Relaxed surfaces of Eu2NBr (R-3m)

Miller indices refer to the conventional cell with roughly a = 3.8 Å, c = 21.8 Å. A slab's termination, or an adsorbate's site, needn't be the most stable one. Unless it was free, the lattice is the bulk crystal's, which may come from another functional.

A (10-14) slab (4 Br, 8 Eu and 4 N atoms, net moment 56 μB), relaxed in r2SCAN:
16
Lattice="3.7829 0 0 0 8.4653 0 0 0 24.3871" pbc="T T F"
Br 1.891 2.425 7.688
Eu 0 5.13 7.797
N 1.891 6.646 8.291
Eu 0 8.386 8.292
Br 0 4.197 10.691
Eu 1.891 6.747 10.671
N 0 8.462 10.799
Eu 1.891 1.673 11.01
Eu 0 0.018 13.377
N 1.891 1.693 13.588
Eu 0 3.408 13.716
Br 1.891 5.959 13.696
Eu 1.891 1.77 16.095
N 0 3.51 16.096
Eu 1.891 5.026 16.59
Br 0 7.731 16.699

A (01-12) slab (4 Br, 8 Eu and 4 N atoms, net moment 56 μB), relaxed in r2SCAN:
16
Lattice="3.7829 0 0 0 7.573 0 0 0 27.7234" pbc="T T F"
Eu 0 5.789 7.871
Br 0 2.984 8.979
N 1.891 6.405 9.284
Eu 0 0.049 10.512
Eu 1.891 4.662 10.895
Br 1.891 1.863 12.277
N 0 5.705 12.309
Eu 1.891 6.628 13.699
Eu 0 3.794 14.024
Br 0 0.986 15.446
N 1.891 4.716 15.415
Eu 0 5.76 16.828
Eu 1.891 2.8 17.212
N 0 4.017 18.439
Br 1.891 7.438 18.744
Eu 1.891 4.633 19.853

A (10-17) slab (5 Br, 10 Eu and 5 N atoms, net moment 70 μB), relaxed in r2SCAN with the first 8 atoms held:
20
Lattice="3.7829 0 0 -1.8915 10.5363 0 0 0 25.8122" pbc="T T F"
Eu 0 7.484 10.906
N 1.891 5.783 11.112
Eu 0 4.082 11.318
Br 1.891 1.703 12.239
Eu 1.891 9.86 13.16
N 0 8.159 13.367
Eu 1.891 6.459 13.573
Br 0 4.08 14.494
Br 0 7.148 7.746
Eu 1.891 5.031 8.633
Eu 1.891 1.718 9.11
N 0 3.299 9.124
Br 1.891 9.834 9.947
Eu 1.891 1.654 15.286
N 1.891 10.529 15.608
Eu 0 8.813 15.851
Br 1.891 6.53 16.95
N 1.891 2.406 17.539
Eu 0 4.002 17.557
Eu 0 0.737 17.995

A (11-26) slab (7 Br, 14 Eu and 7 N atoms, net moment 98 μB), relaxed in r2SCAN:
28
Lattice="6.5522 0 0 2.1841 8.1787 0 0 0 26.7431" pbc="T T F"
Eu 6.791 5.523 7.809
Br 1.084 2.609 8.076
N 2.177 6.267 8.834
Eu 4.025 7.667 8.772
Eu 3.33 4.361 9.451
Br 4.346 1.465 9.911
N 5.509 5.585 9.97
Eu 7.584 6.782 10.754
Eu 6.568 3.518 11.018
Br 1.108 0.618 11.654
N 2.205 4.649 11.765
Eu 4.365 5.856 12.293
Eu 3.298 2.64 12.743
N 5.46 3.804 13.372
Br 6.552 7.894 13.372
Eu 7.623 4.969 14.001
Eu 6.555 1.753 14.45
N 2.163 2.96 14.978
Br 3.261 6.99 15.089
Eu 4.352 4.09 15.725
Eu 3.336 0.827 15.989
N 5.411 2.024 16.773
Br 6.574 6.144 16.832
Eu 1.038 3.247 17.292
N 2.191 1.342 17.909
Eu 2.527 8.12 17.971
Br 3.284 5 18.667
Eu 4.13 2.086 18.934

A (1 0 -1 10) slab (6 Br, 12 Eu and 6 N atoms, net moment 84 μB), relaxed in r2SCAN:
24
Lattice="3.7829 0 0 0 13.1085 0 0 0 25.5127" pbc="T T F"
Eu 0 8.731 7.923
Br 0 0.215 8.255
N 1.891 7.172 8.573
Eu 0 5.557 8.755
Eu 1.891 11.474 9.608
Br 1.891 3.25 9.907
N 0 9.785 10.16
Eu 1.891 8.238 10.727
Eu 0 1.097 11.294
Br 0 5.968 11.77
N 1.891 12.556 11.876
Eu 0 10.975 12.446
Eu 1.891 3.787 13.067
N 0 2.206 13.637
Br 1.891 8.795 13.743
Eu 1.891 0.557 14.218
Eu 0 6.525 14.786
N 1.891 4.978 15.353
Br 0 11.512 15.605
Eu 0 3.289 15.904
Eu 1.891 9.206 16.758
N 0 7.591 16.94
Br 1.891 1.439 17.258
Eu 1.891 6.032 17.59

A (0001) slab (4 Br, 8 Eu and 4 N atoms, net moment 56 μB), relaxed in r2SCAN:
16
Lattice="3.7829 0 0 0 6.5522 0 0 0 29.9624" pbc="T T F"
Br 0 6.537 7.925
Eu 0 2.166 10.021
Eu 1.891 5.476 10.018
N 1.891 1.082 11.351
N 0 4.38 11.4
Eu 1.891 3.283 12.652
Eu 0 6.545 12.688
Br 0 2.191 14.973
Br 1.891 5.453 14.99
Eu 1.891 1.099 17.274
Eu 0 4.361 17.31
N 0 0.01 18.611
N 1.891 3.265 18.563
Eu 0 2.168 19.944
Eu 1.891 5.478 19.941
Br 1.891 1.107 22.037
